Relaxed structures: Si0.25Ge0.75/Si0.46875Ge0.53125 on Si0.5Ge0.5(001)

Each layer is strained to the substrate's lattice, and an alloy is one quasirandom cell.

A superlattice of the two layers (Ge66Si30), relaxed in r2SCAN:
96
Lattice="7.8362 0 0 0 7.8362 0 0 0 33.4925" pbc="T T T"
Ge 3.926 0 0.696
Ge 7.83 0.008 0.744
Ge 3.936 3.917 0.689
Ge 7.82 3.909 0.725
Ge 1.973 0.016 2.138
Ge 1.965 3.903 2.114
Ge 5.872 3.94 2.16
Ge 5.865 7.814 2.173
Ge 1.958 5.87 3.527
Ge 1.985 1.967 3.581
Ge 5.851 1.969 3.581
Si 5.876 5.868 3.552
Ge 3.936 5.844 4.933
Si 3.92 1.991 4.974
Ge 7.834 1.964 4.999
Ge 7.816 5.871 4.951
Ge 3.925 0.016 6.312
Si 3.9 3.904 6.337
Si 7.829 7.82 6.339
Si 0.017 3.934 6.361
Si 1.964 3.925 7.687
Ge 5.87 3.947 7.713
Ge 1.939 7.829 7.708
Ge 5.897 7.805 7.737
Ge 1.955 1.991 9.095
Ge 5.882 1.965 9.119
Ge 1.986 5.845 9.113
Si 5.853 5.869 9.136
Ge 0.002 1.97 10.538
Ge 3.917 1.964 10.528
Si 3.94 5.871 10.496
Ge 7.814 5.866 10.506
Ge 3.925 3.956 11.92
Ge 3.924 7.798 11.908
Ge 7.832 7.829 11.939
Ge 7.831 3.925 11.96
Ge 1.969 7.827 13.343
Ge 1.97 3.929 13.361
Ge 5.867 3.946 13.378
Ge 5.869 7.809 13.372
Ge 1.993 1.952 14.776
Ge 5.845 1.962 14.784
Ge 1.957 5.886 14.788
Si 5.877 5.876 14.77
Ge 0.002 1.958 16.18
Si 3.918 1.958 16.181
Ge 3.953 5.879 16.17
Ge 7.799 5.88 16.181
Ge 3.953 0.027 17.578
Ge 7.801 0.003 17.617
Ge 0.015 3.917 17.614
Ge 3.903 3.892 17.577
Si 5.864 0.031 19.009
Si 1.971 3.921 18.974
Ge 5.865 3.888 19.019
Ge 1.971 7.832 18.985
Si 5.852 1.929 20.388
Ge 1.984 1.991 20.372
Ge 1.99 5.843 20.386
Ge 5.846 5.91 20.387
Si 3.939 1.958 21.753
Ge 7.812 1.958 21.764
Ge 0 5.877 21.798
Si 3.919 5.876 21.793
Si 3.892 0.012 23.096
Si 3.95 3.905 23.096
Si 0.026 0.011 23.152
Si 7.805 3.906 23.151
Si 1.974 0.03 24.47
Ge 5.862 0.026 24.475
Ge 1.974 3.888 24.469
Si 5.862 3.891 24.474
Si 1.988 1.931 25.85
Si 5.848 1.987 25.851
Ge 5.846 5.845 25.854
Ge 1.989 5.908 25.853
Ge 0 1.96 27.198
Si 3.918 1.96 27.197
Si 3.921 5.877 27.248
Ge 7.833 5.877 27.255
Ge 3.954 0.014 28.594
Ge 3.887 3.905 28.598
Ge 7.8 0.017 28.659
Ge 0.03 3.902 28.661
Ge 1.978 0.009 30.015
Si 5.855 0.031 30.041
Si 1.978 3.908 30.03
Ge 5.858 3.887 30.035
Si 5.84 1.934 31.416
Ge 1.996 1.981 31.433
Ge 1.993 5.854 31.413
Ge 5.844 5.904 31.41
Si 3.952 1.957 32.809
Ge 7.8 1.954 32.788
Si 3.921 5.878 32.816
Ge 7.835 5.881 32.812
